Relaxed structures: Fm-3m CaS(100) on Pna21 CdP2(100)

9 cells of CaS(100) on 5 of CdP2(100), with [01-1] along [012]; the film is strained by +0.2% and −4.1% in the plane and +0.9% along its normal. The learned potential PET-MAD placed the film on the substrate, for up to three pairs of terminations. DFT then relaxed up to 6 Å on each side of the interface, with the rest of the substrate held and the rest of the film rigid, and the same atoms of each slab alone.

The interface (63 Ca, 40 Cd, 80 P and 63 S atoms), relaxed in r2SCAN+rVV10:
246
Lattice="-10.3401 5.4024 0 -5.1701 -10.8047 0 0 0 51.2" pbc="T T F"
P -5.818 -8.306 6.829
P -10.988 -2.904 6.829
P -5.818 -2.904 6.829
P -10.988 2.499 6.829
P -5.818 2.499 6.829
Cd -12.715 -4.758 7.114
Cd -7.545 -4.758 7.114
Cd -2.375 -4.758 7.114
Cd -7.545 0.645 7.114
Cd -2.375 0.645 7.114
P -12.099 -6.962 8.121
P -6.929 -6.962 8.121
P -12.099 -1.56 8.121
P -6.929 -1.56 8.121
P -1.759 -1.56 8.121
P -4.46 -9.308 8.274
P -9.63 -3.906 8.274
P -4.46 -3.906 8.274
P -9.63 1.497 8.274
P -4.46 1.497 8.274
P -8.552 -7.787 9.38
P -13.722 -2.385 9.38
P -8.552 -2.385 9.38
P -3.382 -2.385 9.38
P -8.552 3.017 9.38
Cd -10.326 -5.959 9.72
Cd -5.156 -5.959 9.72
Cd -10.326 -0.557 9.72
Cd -5.156 -0.557 9.72
Cd -10.326 4.845 9.72
Cd -7.752 -8.645 11.613
Cd -12.922 -3.242 11.613
Cd -7.752 -3.242 11.613
Cd -2.582 -3.242 11.613
Cd -7.752 2.16 11.613
P -11.135 -5.085 11.948
P -5.965 -5.085 11.948
P -11.135 0.318 11.948
P -5.965 0.318 11.948
P -0.795 0.318 11.948
P -12.153 -6.628 13.072
P -6.983 -6.628 13.072
P -12.153 -1.226 13.072
P -6.983 -1.226 13.072
P -1.813 -1.226 13.072
P -14.738 -4.176 13.196
P -9.568 -4.176 13.196
P -4.398 -4.176 13.196
P -9.568 1.226 13.196
P -4.398 1.226 13.196
P -13.72 -5.72 14.32
P -8.55 -5.72 14.32
P -3.38 -5.72 14.32
P -8.55 -0.317 14.32
P -3.38 -0.317 14.32
Cd -10.337 -7.562 14.655
Cd -5.167 -7.562 14.655
Cd -10.337 -2.16 14.655
Cd -5.167 -2.16 14.655
Cd -10.337 3.242 14.655
Cd -12.922 -4.861 16.573
Cd -7.752 -4.861 16.573
Cd -2.582 -4.861 16.573
Cd -7.752 0.541 16.573
Cd -2.582 0.541 16.573
P -5.965 -8.421 16.908
P -11.135 -3.019 16.908
P -5.965 -3.019 16.908
P -11.135 2.384 16.908
P -5.965 2.384 16.908
P -12.153 -6.877 18.032
P -6.983 -6.877 18.032
P -12.153 -1.475 18.032
P -6.983 -1.475 18.032
P -1.813 -1.475 18.032
P -14.738 -3.927 18.156
P -9.568 -3.927 18.156
P -4.398 -3.927 18.156
P -9.568 1.475 18.156
P -4.398 1.475 18.156
P -8.55 -7.786 19.279
P -13.72 -2.384 19.279
P -8.55 -2.384 19.279
P -3.38 -2.384 19.279
P -8.55 3.019 19.279
Cd -10.337 -5.943 19.614
Cd -5.167 -5.944 19.614
Cd -10.337 -0.541 19.614
Cd -5.167 -0.541 19.614
Cd -10.337 4.861 19.614
Cd -7.768 -8.683 21.503
Cd -12.872 -3.328 21.477
Cd -7.755 -3.281 21.513
Cd -7.739 2.252 21.548
Cd -2.616 -3.213 21.579
P -5.908 -5.075 21.846
P -0.895 0.23 21.841
P -11.191 0.325 21.81
P -5.975 0.402 21.815
P -11.069 -5.125 21.95
P -7.076 -1.153 22.847
P -6.985 -6.62 22.893
P -12.2 -1.258 22.901
P -14.76 -4.242 22.969
P -9.576 1.202 23.027
P -12.163 -6.617 23.124
P -1.871 -1.226 23.125
P -4.407 1.268 23.118
P -4.35 -4.301 23.194
P -9.516 -4.155 23.208
Cd -5.053 -2.054 24.035
P -8.454 -0.179 24.239
P -8.307 -5.602 24.296
P -13.686 -5.522 24.32
Cd -5.168 -7.658 24.377
P -3.231 -5.755 24.377
Cd -10.3 -1.985 24.442
P -3.387 -0.157 24.387
Cd -10.137 3.225 24.43
Cd -10.09 -7.409 24.474
S -5.97 -8.522 26.865
S -11.118 -1.496 27.009
S -9.553 2.241 27.019
Ca -6.943 -5.815 27.074
Ca -12.145 1.227 27.072
Ca -3.387 1.167 27.116
S -9.539 -6.955 27.195
S -7.73 -3.152 27.219
Ca -13.723 -2.276 27.242
Ca -8.532 -0.481 27.162
S -5.982 0.399 27.25
Ca -10.261 4.979 27.217
S -4.374 -4.988 27.349
Ca -10.28 -4.195 27.256
S -2.482 -1.487 27.294
Ca -6.953 3.068 27.316
S -12.843 -4.99 27.427
Ca -5.124 -2.294 27.382
Ca -6.008 -8.585 30.035
S -6.904 -5.933 30.017
Ca -7.727 -3.208 30.041
Ca -11.158 -1.425 30.037
S -8.604 -0.485 30.033
S -12.036 1.24 30.015
S -3.387 1.279 30.025
Ca -9.497 2.194 30.028
Ca -9.466 -6.856 30.056
Ca -12.89 -5.008 30.121
Ca -4.305 -5.018 30.079
S -10.292 -4.124 30.073
S -13.758 -2.302 30.055
S -5.143 -2.302 30.129
Ca -2.537 -1.433 30.06
Ca -5.996 0.393 30.054
S -6.902 3.068 30.092
S -10.315 4.922 30.051
S -6.008 -8.619 32.912
S -9.455 -6.818 32.912
Ca -6.87 -5.918 32.912
S -12.902 -5.017 32.912
S -4.285 -5.017 32.912
Ca -10.317 -4.117 32.912
S -7.732 -3.216 32.912
Ca -13.763 -2.316 32.912
Ca -5.147 -2.316 32.912
S -11.178 -1.416 32.912
S -2.562 -1.416 32.912
Ca -8.593 -0.515 32.912
S -6.008 0.385 32.912
Ca -12.04 1.286 32.912
Ca -3.423 1.286 32.912
S -9.455 2.186 32.912
Ca -6.87 3.086 32.912
Ca -10.317 4.887 32.912
Ca -6.008 -8.619 35.779
Ca -9.455 -6.818 35.779
S -6.87 -5.918 35.779
Ca -12.902 -5.017 35.779
Ca -4.285 -5.017 35.779
S -10.317 -4.117 35.779
Ca -7.732 -3.216 35.779
S -13.763 -2.316 35.779
S -5.147 -2.316 35.779
Ca -11.178 -1.416 35.779
Ca -2.562 -1.416 35.779
S -8.593 -0.515 35.779
Ca -6.008 0.385 35.779
S -12.04 1.286 35.779
S -3.423 1.286 35.779
Ca -9.455 2.186 35.779
S -6.87 3.086 35.779
S -10.317 4.887 35.779
S -6.008 -8.619 38.647
S -9.455 -6.818 38.647
Ca -6.87 -5.918 38.647
S -12.902 -5.017 38.647
S -4.285 -5.017 38.647
Ca -10.317 -4.117 38.647
S -7.732 -3.216 38.647
Ca -13.763 -2.316 38.647
Ca -5.147 -2.316 38.647
S -11.178 -1.416 38.647
S -2.562 -1.416 38.647
Ca -8.593 -0.515 38.647
S -6.008 0.385 38.647
Ca -12.04 1.286 38.647
Ca -3.423 1.286 38.647
S -9.455 2.186 38.647
Ca -6.87 3.086 38.647
Ca -10.317 4.887 38.647
Ca -6.005 -8.616 41.52
Ca -9.452 -6.815 41.52
S -6.867 -5.916 41.488
Ca -12.899 -5.015 41.52
Ca -4.282 -5.015 41.52
S -10.313 -4.115 41.488
Ca -7.728 -3.214 41.52
S -13.76 -2.314 41.488
S -5.143 -2.314 41.488
Ca -11.175 -1.413 41.52
Ca -2.558 -1.413 41.52
S -8.59 -0.513 41.488
Ca -6.005 0.388 41.52
S -12.037 1.288 41.488
S -3.42 1.288 41.488
Ca -9.452 2.189 41.52
S -6.867 3.088 41.488
S -10.313 4.889 41.488
Ca -6.868 -5.917 44.302
Ca -10.314 -4.116 44.302
Ca -13.761 -2.316 44.302
Ca -5.144 -2.316 44.302
Ca -8.591 -0.515 44.302
Ca -12.038 1.286 44.302
Ca -3.421 1.286 44.302
Ca -6.868 3.087 44.302
Ca -10.314 4.888 44.302
S -6.006 -8.618 44.387
S -9.452 -6.817 44.387
S -12.899 -5.016 44.387
S -4.282 -5.016 44.387
S -7.729 -3.216 44.387
S -11.176 -1.415 44.387
S -2.559 -1.415 44.387
S -6.006 0.386 44.387
S -9.452 2.187 44.387

The strained slab of Fm-3m CaS(100) alone (63 Ca and 63 S atoms), relaxed in r2SCAN+rVV10:
126
Lattice="-10.3401 5.4024 0 -5.1701 -10.8047 0 0 0 30.24" pbc="T T F"
S -6.003 -8.622 6.512
S -9.45 -6.821 6.512
S -12.897 -5.02 6.512
S -4.28 -5.02 6.512
S -7.727 -3.219 6.512
S -11.173 -1.418 6.512
S -2.557 -1.418 6.512
S -6.003 0.382 6.512
S -9.45 2.183 6.512
Ca -6.865 -5.921 6.608
Ca -10.312 -4.12 6.607
Ca -13.758 -2.319 6.608
Ca -5.142 -2.319 6.608
Ca -8.588 -0.518 6.607
Ca -12.035 1.283 6.607
Ca -3.418 1.283 6.607
Ca -6.865 3.083 6.608
Ca -10.312 4.884 6.608
Ca -6.004 -8.621 9.383
Ca -9.45 -6.82 9.383
S -6.865 -5.92 9.405
Ca -12.897 -5.02 9.383
Ca -4.28 -5.02 9.383
S -10.312 -4.119 9.405
Ca -7.727 -3.219 9.383
S -13.759 -2.318 9.405
S -5.142 -2.318 9.405
Ca -11.174 -1.418 9.383
Ca -2.557 -1.418 9.383
S -8.589 -0.518 9.405
Ca -6.004 0.383 9.383
S -12.035 1.283 9.405
S -3.419 1.283 9.405
Ca -9.45 2.183 9.383
S -6.865 3.084 9.405
S -10.312 4.885 9.405
S -6.004 -8.621 12.251
S -9.45 -6.82 12.251
Ca -6.865 -5.92 12.251
S -12.897 -5.019 12.251
S -4.28 -5.019 12.251
Ca -10.312 -4.119 12.251
S -7.727 -3.218 12.251
Ca -13.759 -2.318 12.251
Ca -5.142 -2.318 12.251
S -11.174 -1.418 12.251
S -2.557 -1.418 12.251
Ca -8.589 -0.517 12.251
S -6.004 0.383 12.251
Ca -12.035 1.284 12.251
Ca -3.419 1.284 12.251
S -9.45 2.184 12.251
Ca -6.865 3.084 12.251
Ca -10.312 4.885 12.251
Ca -6.004 -8.621 15.118
Ca -9.45 -6.82 15.118
S -6.865 -5.92 15.118
Ca -12.897 -5.019 15.118
Ca -4.28 -5.019 15.118
S -10.312 -4.119 15.118
Ca -7.727 -3.218 15.118
S -13.759 -2.318 15.118
S -5.142 -2.318 15.118
Ca -11.174 -1.418 15.118
Ca -2.557 -1.418 15.118
S -8.589 -0.517 15.118
Ca -6.004 0.383 15.118
S -12.035 1.284 15.118
S -3.419 1.284 15.118
Ca -9.45 2.184 15.118
S -6.865 3.084 15.118
S -10.312 4.885 15.118
S -6.004 -8.621 17.985
S -9.45 -6.82 17.985
Ca -6.865 -5.92 17.985
S -12.897 -5.019 17.985
S -4.28 -5.019 17.985
Ca -10.312 -4.119 17.985
S -7.727 -3.218 17.985
Ca -13.759 -2.318 17.985
Ca -5.142 -2.318 17.985
S -11.174 -1.418 17.985
S -2.557 -1.418 17.985
Ca -8.589 -0.517 17.985
S -6.004 0.383 17.985
Ca -12.035 1.284 17.985
Ca -3.419 1.284 17.985
S -9.45 2.184 17.985
Ca -6.865 3.084 17.985
Ca -10.312 4.885 17.985
S -6.862 -5.918 20.827
S -10.309 -4.117 20.827
S -13.755 -2.316 20.827
S -5.139 -2.316 20.827
S -8.585 -0.515 20.827
S -12.032 1.286 20.827
S -3.415 1.286 20.827
S -6.862 3.086 20.827
S -10.309 4.887 20.827
Ca -6.001 -8.618 20.858
Ca -9.447 -6.817 20.858
Ca -12.894 -5.017 20.858
Ca -4.277 -5.017 20.858
Ca -7.724 -3.216 20.858
Ca -11.171 -1.415 20.858
Ca -2.554 -1.415 20.858
Ca -6.001 0.386 20.858
Ca -9.447 2.187 20.858
Ca -6.863 -5.919 23.641
Ca -10.31 -4.118 23.641
Ca -13.757 -2.318 23.641
Ca -5.14 -2.318 23.641
Ca -8.586 -0.517 23.641
Ca -12.033 1.284 23.641
Ca -3.416 1.284 23.641
Ca -6.863 3.085 23.641
Ca -10.31 4.886 23.641
S -6.001 -8.62 23.726
S -9.448 -6.819 23.726
S -12.895 -5.018 23.726
S -4.278 -5.018 23.726
S -7.724 -3.218 23.726
S -11.171 -1.417 23.726
S -2.554 -1.417 23.726
S -6.001 0.384 23.726
S -9.448 2.185 23.726
